Relaxed structures: Cmcm HfSi2(010) on Fm-3m Ag(100)

5 cells of HfSi2(010) on 8 of Ag(100), with [201] along [001]; the film is strained by +0.4% and +0.1% in the plane and +0.1% along its normal. The learned potential PET-MAD placed the film on the substrate, for up to three pairs of terminations. DFT then relaxed up to 6 Å on each side of the interface, with the rest of the substrate held and the rest of the film rigid, and the same atoms of each slab alone.

The interface (48 Ag, 20 Hf and 40 Si atoms), relaxed in r2SCAN+rVV10:
108
Lattice="5.7737 5.7737 0 -5.7737 5.7737 0 0 0 38.4" pbc="T T F"
Ag -1.446 1.445 6.63
Ag 1.441 1.445 6.63
Ag -4.333 4.332 6.63
Ag -1.446 4.332 6.63
Ag 1.441 4.332 6.63
Ag 4.328 4.332 6.63
Ag -1.446 7.219 6.63
Ag 1.441 7.219 6.63
Ag -0.002 2.887 8.638
Ag 2.885 2.887 8.638
Ag -2.889 5.774 8.638
Ag -0.002 5.774 8.638
Ag 2.885 5.774 8.638
Ag 5.772 5.774 8.638
Ag -0.002 8.661 8.638
Ag 2.885 8.661 8.638
Ag -1.443 1.445 10.683
Ag 1.444 1.445 10.683
Ag -4.33 4.332 10.683
Ag -1.443 4.332 10.683
Ag 1.444 4.332 10.683
Ag 4.331 4.332 10.683
Ag -1.443 7.219 10.683
Ag 1.444 7.219 10.683
Ag -2.888 2.888 12.703
Ag 0.002 2.891 12.702
Ag 2.882 2.893 12.702
Ag -5.77 5.775 12.703
Ag -2.892 5.769 12.702
Ag 0.006 5.77 12.7
Ag 2.887 5.772 12.704
Ag 0.006 8.668 12.699
Ag -1.434 4.335 14.611
Ag -4.328 7.217 14.613
Ag 1.435 7.223 14.611
Ag -1.442 10.1 14.612
Ag -1.446 7.215 14.834
Ag 4.327 7.216 14.818
Ag -4.324 4.33 14.918
Ag 1.448 4.33 14.922
Ag 0.347 0.372 16.885
Ag -0.379 3.227 16.886
Ag -2.389 5.389 16.929
Ag 3.273 5.418 16.892
Ag 0.379 6.26 16.926
Ag -3.261 8.154 16.933
Ag 2.538 8.272 16.89
Ag -0.49 9.028 16.924
Si 4.331 7.212 18.511
Si 3.155 3.774 18.904
Si -0.269 4.874 18.9
Si -3.781 6.036 18.901
Si 0.892 8.386 18.905
Hf 0.862 2.559 19.626
Hf -2.566 3.742 19.625
Hf 2.023 6.09 19.625
Hf -1.444 7.21 19.559
Hf -0.322 10.68 19.624
Si 0.288 0.859 21.7
Si -0.866 3.169 21.698
Si 1.443 4.324 21.696
Si -2.023 5.482 21.691
Si 3.751 5.48 21.698
Si 0.285 6.632 21.689
Si -3.173 7.79 21.689
Si 2.598 7.789 21.7
Si -0.865 8.94 21.691
Si 1.443 10.098 21.696
Hf 3.175 3.747 23.812
Hf -0.289 4.901 23.812
Hf -3.754 6.056 23.812
Hf 4.33 7.211 23.812
Hf 0.866 8.366 23.812
Si 0.866 2.592 24.574
Si -2.599 3.747 24.574
Si 2.02 6.056 24.574
Si -1.444 7.211 24.574
Si -0.289 10.675 24.574
Si -0.866 3.171 26.124
Si 3.753 5.48 26.124
Si 0.289 6.635 26.124
Si -3.175 7.79 26.124
Si 1.444 10.099 26.124
Hf 0.289 0.861 26.884
Hf 1.444 4.325 26.884
Hf -2.02 5.48 26.884
Hf 2.599 7.79 26.884
Hf -0.866 8.944 26.884
Si 0.864 2.597 28.994
Si -2.6 3.751 28.994
Si 3.176 3.75 28.996
Si -0.288 4.905 28.996
Si -3.752 6.06 28.996
Si 2.019 6.061 28.994
Si -1.445 7.215 28.994
Si 4.331 7.215 28.996
Si 0.867 8.369 28.996
Si -0.29 10.68 28.994
Hf -0.869 3.17 31.063
Hf 3.75 5.479 31.063
Hf 0.286 6.634 31.063
Hf -3.179 7.789 31.063
Hf 1.44 10.098 31.063
Si 0.286 0.861 31.763
Si 1.441 4.325 31.763
Si -2.023 5.48 31.763
Si 2.596 7.789 31.763
Si -0.869 8.944 31.763

The strained slab of Cmcm HfSi2(010) alone (20 Hf and 40 Si atoms), relaxed in r2SCAN+rVV10:
60
Lattice="5.7737 5.7737 0 -5.7737 5.7737 0 0 0 25.92" pbc="T T F"
Si 3.176 3.746 6.68
Si -0.288 4.901 6.68
Si -3.753 6.055 6.68
Si 4.331 7.21 6.68
Si 0.866 8.365 6.68
Hf 0.866 2.591 7.239
Hf -2.598 3.746 7.239
Hf 2.021 6.055 7.239
Hf -1.443 7.21 7.239
Hf -0.288 10.674 7.239
Si 0.289 0.859 9.318
Si -0.866 3.169 9.316
Si 1.444 4.323 9.318
Si -2.021 5.478 9.318
Si 3.753 5.478 9.316
Si 0.289 6.633 9.316
Si -3.175 7.788 9.316
Si 2.598 7.788 9.318
Si -0.866 8.942 9.318
Si 1.444 10.097 9.316
Hf 3.176 3.746 11.424
Hf -0.289 4.901 11.424
Hf -3.753 6.055 11.424
Hf 4.33 7.21 11.424
Hf 0.866 8.365 11.424
Si 0.866 2.591 12.186
Si -2.598 3.746 12.186
Si 2.021 6.056 12.186
Si -1.443 7.21 12.186
Si -0.288 10.675 12.186
Si -0.865 3.17 13.737
Si 3.754 5.479 13.737
Si 0.29 6.634 13.737
Si -3.174 7.789 13.737
Si 1.445 10.098 13.737
Hf 0.29 0.86 14.497
Hf 1.445 4.325 14.497
Hf -2.02 5.479 14.497
Hf 2.599 7.789 14.497
Hf -0.865 8.944 14.497
Si 0.865 2.596 16.606
Si 3.177 3.749 16.608
Si -2.599 3.751 16.606
Si -0.288 4.904 16.608
Si -3.752 6.059 16.608
Si 2.02 6.06 16.606
Si -1.445 7.215 16.606
Si 4.331 7.214 16.608
Si 0.867 8.368 16.608
Si -0.29 10.679 16.606
Hf -0.869 3.169 18.675
Hf 3.75 5.479 18.675
Hf 0.286 6.633 18.675
Hf -3.178 7.788 18.675
Hf 1.441 10.098 18.675
Si 0.287 0.86 19.375
Si 1.441 4.324 19.375
Si -2.023 5.479 19.375
Si 2.596 7.789 19.375
Si -0.868 8.943 19.375

The interface (48 Ag, 20 Hf and 40 Si atoms), relaxed in r2SCAN+rVV10:
108
Lattice="5.7737 5.7737 0 -5.7737 5.7737 0 0 0 38.4" pbc="T T F"
Ag -1.446 1.445 6.83
Ag 1.441 1.445 6.83
Ag -4.333 4.332 6.83
Ag -1.446 4.332 6.83
Ag 1.441 4.332 6.83
Ag 4.328 4.332 6.83
Ag -1.446 7.219 6.83
Ag 1.441 7.219 6.83
Ag -0.002 2.887 8.838
Ag 2.885 2.887 8.838
Ag -2.889 5.774 8.838
Ag -0.002 5.774 8.838
Ag 2.885 5.774 8.838
Ag 5.772 5.774 8.838
Ag -0.002 8.661 8.838
Ag 2.885 8.661 8.838
Ag -1.443 1.445 10.884
Ag 1.444 1.445 10.884
Ag -4.33 4.332 10.884
Ag -1.443 4.332 10.884
Ag 1.444 4.332 10.884
Ag 4.331 4.332 10.884
Ag -1.443 7.219 10.884
Ag 1.444 7.219 10.884
Ag 0.008 0.013 12.89
Ag -2.862 2.896 12.936
Ag -0.032 2.864 12.926
Ag -2.877 5.737 12.911
Ag 0.013 5.746 12.885
Ag 2.873 5.809 12.902
Ag -2.904 8.64 12.916
Ag 0.042 8.673 12.913
Ag 4.334 4.404 14.794
Ag -1.375 7.133 14.811
Ag 1.369 4.324 14.88
Ag -4.389 7.136 14.908
Ag -4.247 4.346 14.986
Ag 1.498 7.242 14.957
Ag -1.417 4.263 15.079
Ag 4.295 7.248 15.062
Ag -2.846 8.625 16.603
Ag -0.077 8.703 16.776
Ag 2.812 5.638 16.974
Ag 0.085 5.821 17.006
Ag -2.725 5.882 17.032
Ag -0.083 11.455 16.995
Ag 0.137 2.71 17.192
Ag -2.956 2.973 17.309
Hf 2.687 3.238 19.271
Hf -0.829 4.385 19.329
Hf 3.899 6.71 19.32
Hf 0.391 7.808 19.32
Hf -4.25 5.514 19.35
Si -0.772 10.129 19.726
Si 1.545 5.524 19.796
Si -1.947 6.702 19.793
Si 0.4 2.091 19.864
Si -3.098 3.204 19.95
Si 3.285 4.947 21.415
Si -0.201 6.101 21.436
Si -1.335 2.643 21.478
Si -3.649 7.271 21.451
Si 0.918 9.561 21.46
Hf 0.967 3.802 22.25
Hf 2.116 7.251 22.25
Hf -0.192 0.33 22.253
Hf -2.515 4.951 22.251
Hf -1.357 8.412 22.256
Si 0.382 2.063 24.345
Si -3.082 3.218 24.345
Si 2.691 3.217 24.344
Si -0.773 4.372 24.344
Si -4.237 5.526 24.344
Si 1.537 5.527 24.345
Si -1.928 6.682 24.345
Si 3.846 6.681 24.344
Si 0.382 7.836 24.344
Si -0.773 10.146 24.345
Hf -1.352 2.639 26.447
Hf 3.267 4.949 26.447
Hf -0.198 6.104 26.447
Hf -3.662 7.258 26.447
Hf 0.957 9.568 26.447
Si -0.198 0.33 27.209
Si 0.957 3.794 27.209
Si -2.507 4.949 27.209
Si 2.112 7.259 27.209
Si -1.352 8.413 27.209
Si 2.69 3.215 28.784
Si -0.774 4.37 28.784
Si -4.239 5.525 28.784
Si 3.845 6.679 28.784
Si 0.381 7.834 28.784
Hf 0.38 2.061 29.439
Hf -3.084 3.215 29.439
Hf 1.535 5.525 29.439
Hf -1.93 6.68 29.439
Hf -0.775 10.144 29.439
Si -0.192 0.331 31.583
Si -1.354 2.641 31.589
Si 0.963 3.795 31.583
Si -2.502 4.95 31.583
Si 3.265 4.951 31.589
Si -0.199 6.106 31.589
Si -3.663 7.26 31.589
Si 2.117 7.26 31.583
Si -1.347 8.414 31.583
Si 0.956 9.57 31.589

The strained slab of Cmcm HfSi2(010) alone (20 Hf and 40 Si atoms), relaxed in r2SCAN+rVV10:
60
Lattice="5.7737 5.7737 0 -5.7737 5.7737 0 0 0 25.6" pbc="T T F"
Hf 2.706 3.189 6.69
Hf -0.758 4.344 6.69
Hf -4.222 5.499 6.69
Hf 3.861 6.653 6.69
Hf 0.397 7.808 6.69
Si 0.397 2.034 6.877
Si -3.067 3.189 6.877
Si 1.552 5.499 6.877
Si -1.913 6.653 6.877
Si -0.758 10.118 6.877
Si -1.335 2.612 8.697
Si 3.284 4.922 8.697
Si -0.18 6.076 8.697
Si -3.645 7.231 8.697
Si 0.974 9.541 8.697
Hf -0.18 0.303 9.543
Hf 0.974 3.767 9.543
Hf -2.49 4.922 9.543
Hf 2.129 7.231 9.543
Hf -1.335 8.386 9.543
Si 0.398 2.036 11.628
Si -3.067 3.191 11.628
Si 2.707 3.19 11.627
Si -0.757 4.344 11.627
Si -4.221 5.499 11.627
Si 1.552 5.5 11.628
Si -1.912 6.655 11.628
Si 3.862 6.654 11.627
Si 0.398 7.809 11.627
Si -0.757 10.119 11.628
Hf -1.337 2.612 13.73
Hf 3.282 4.922 13.73
Hf -0.182 6.077 13.73
Hf -3.646 7.231 13.73
Hf 0.973 9.541 13.73
Si -0.182 0.303 14.492
Si 0.973 3.767 14.492
Si -2.491 4.922 14.492
Si 2.128 7.231 14.492
Si -1.336 8.386 14.492
Si 2.706 3.188 16.067
Si -0.758 4.343 16.067
Si -4.223 5.498 16.067
Si 3.861 6.652 16.067
Si 0.396 7.807 16.067
Hf 0.396 2.034 16.722
Hf -3.068 3.188 16.722
Hf 1.551 5.498 16.722
Hf -1.914 6.652 16.722
Hf -0.759 10.117 16.722
Si -0.176 0.304 18.866
Si -1.338 2.614 18.872
Si 0.979 3.768 18.866
Si -2.486 4.923 18.866
Si 3.281 4.924 18.872
Si -0.183 6.079 18.872
Si -3.648 7.233 18.872
Si 2.133 7.232 18.866
Si -1.331 8.387 18.866
Si 0.971 9.543 18.872

The interface (48 Ag, 20 Hf and 40 Si atoms), relaxed in r2SCAN+rVV10:
108
Lattice="5.7737 5.7737 0 -5.7737 5.7737 0 0 0 38.4" pbc="T T F"
Ag -1.446 1.445 6.926
Ag 1.441 1.445 6.926
Ag -4.333 4.332 6.926
Ag -1.446 4.332 6.926
Ag 1.441 4.332 6.926
Ag 4.328 4.332 6.926
Ag -1.446 7.219 6.926
Ag 1.441 7.219 6.926
Ag -0.002 2.887 8.934
Ag 2.885 2.887 8.934
Ag -2.889 5.774 8.934
Ag -0.002 5.774 8.934
Ag 2.885 5.774 8.934
Ag 5.772 5.774 8.934
Ag -0.002 8.661 8.934
Ag 2.885 8.661 8.934
Ag -1.443 1.445 10.979
Ag 1.444 1.445 10.979
Ag -4.33 4.332 10.979
Ag -1.443 4.332 10.979
Ag 1.444 4.332 10.979
Ag 4.331 4.332 10.979
Ag -1.443 7.219 10.979
Ag 1.444 7.219 10.979
Ag 0.009 2.88 13.007
Ag -2.896 5.778 13
Ag 0.008 5.782 13.004
Ag 2.893 5.763 13.007
Ag 5.763 5.77 13.009
Ag -2.876 8.667 13.006
Ag -0.004 8.672 13.009
Ag 2.885 8.653 13.004
Ag -1.44 4.338 15.004
Ag 1.472 4.316 14.995
Ag -1.439 7.242 14.987
Ag 4.317 7.188 15.002
Ag 1.421 10.11 14.99
Ag -4.324 7.21 15.052
Ag 1.452 7.211 15.051
Ag 4.325 4.342 15.151
Ag -0.162 2.726 17.046
Ag -3.039 3.071 17.064
Ag 0.181 5.607 17.062
Ag -2.702 5.944 17.083
Ag 2.655 3.064 17.223
Ag -5.519 5.588 17.221
Ag -0.173 8.431 17.178
Ag 3.079 6.032 17.276
Si -4.338 7.106 19.3
Si 1.417 7.099 19.297
Si -2.01 2.522 19.36
Si 0.249 3.652 19.38
Si 2.597 4.733 19.42
Si -3.142 4.777 19.357
Si -0.883 5.91 19.369
Si 4.85 5.954 19.428
Si -1.951 8.258 19.404
Si 0.291 9.475 19.421
Hf -0.29 1.903 21.476
Hf 0.867 5.368 21.474
Hf -2.604 6.529 21.467
Hf 2.014 8.831 21.469
Hf -1.445 9.989 21.515
Si -1.448 4.216 22.244
Si 2.015 3.056 22.251
Si -4.906 5.373 22.251
Si 3.171 6.529 22.253
Si -0.29 7.674 22.254
Si 0.284 3.637 23.796
Si -3.177 4.792 23.797
Si 4.907 5.949 23.799
Si 1.441 7.102 23.804
Si -2.027 8.253 23.8
Hf -2.024 2.482 24.548
Hf 2.595 4.792 24.548
Hf -0.869 5.947 24.548
Hf -4.333 7.101 24.548
Hf 0.286 9.411 24.548
Si -0.291 1.904 26.648
Si 2.019 3.059 26.649
Si -1.445 4.214 26.649
Si -4.91 5.369 26.649
Si 0.864 5.368 26.648
Si -2.6 6.523 26.648
Si 3.174 6.524 26.649
Si -0.291 7.678 26.649
Si 2.019 8.832 26.648
Si -1.445 9.987 26.648
Hf 0.284 3.634 28.72
Hf -3.18 4.788 28.72
Hf 4.903 5.943 28.72
Hf 1.439 7.098 28.72
Hf -2.025 8.252 28.72
Si -2.025 2.478 29.558
Si 2.594 4.788 29.558
Si -0.87 5.942 29.558
Si -4.335 7.097 29.558
Si 0.284 9.407 29.558
Si -0.295 1.902 31.346
Si 0.86 5.367 31.346
Si -2.604 6.521 31.346
Si 2.015 8.831 31.346
Si -1.45 9.986 31.346
Hf 2.015 3.057 31.548
Hf -1.449 4.212 31.548
Hf -4.913 5.367 31.548
Hf 3.17 6.521 31.548
Hf -0.294 7.676 31.548

The strained slab of Cmcm HfSi2(010) alone (20 Hf and 40 Si atoms), relaxed in r2SCAN+rVV10:
60
Lattice="5.7737 5.7737 0 -5.7737 5.7737 0 0 0 25.6" pbc="T T F"
Si -2.021 2.477 6.684
Si 0.287 3.632 6.713
Si -3.177 4.788 6.713
Si 2.598 4.787 6.684
Si -0.867 5.941 6.685
Si 4.907 5.942 6.715
Si -4.331 7.097 6.685
Si 1.442 7.097 6.713
Si -2.022 8.252 6.714
Si 0.288 9.406 6.685
Hf -0.29 1.9 8.888
Hf 0.865 5.364 8.887
Hf -2.599 6.519 8.887
Hf 2.019 8.828 8.887
Hf -1.445 9.983 8.887
Si 2.02 3.055 9.532
Si -1.445 4.21 9.532
Si -4.909 5.364 9.532
Si 3.174 6.519 9.532
Si -0.29 7.674 9.532
Si 0.287 3.632 11.11
Si -3.177 4.787 11.11
Si 4.906 5.941 11.11
Si 1.442 7.096 11.11
Si -2.022 8.251 11.11
Hf -2.022 2.477 11.87
Hf 2.597 4.787 11.87
Hf -0.867 5.942 11.87
Hf -4.332 7.096 11.87
Hf 0.287 9.406 11.87
Si -0.289 1.899 13.97
Si 2.021 3.054 13.971
Si -1.444 4.209 13.971
Si -4.908 5.364 13.971
Si 0.866 5.363 13.97
Si -2.598 6.518 13.97
Si 3.175 6.519 13.971
Si -0.289 7.673 13.971
Si 2.021 8.827 13.97
Si -1.444 9.982 13.97
Hf 0.286 3.629 16.042
Hf -3.178 4.783 16.042
Hf 4.905 5.938 16.042
Hf 1.441 7.093 16.042
Hf -2.024 8.248 16.042
Si -2.024 2.473 16.88
Si 2.595 4.783 16.88
Si -0.869 5.937 16.88
Si -4.333 7.092 16.88
Si 0.286 9.402 16.88
Si -0.293 1.897 18.668
Si 0.862 5.362 18.668
Si -2.603 6.516 18.668
Si 2.016 8.826 18.668
Si -1.448 9.981 18.668
Hf 2.017 3.052 18.87
Hf -1.448 4.207 18.87
Hf -4.912 5.362 18.87
Hf 3.172 6.516 18.87
Hf -0.293 7.671 18.87
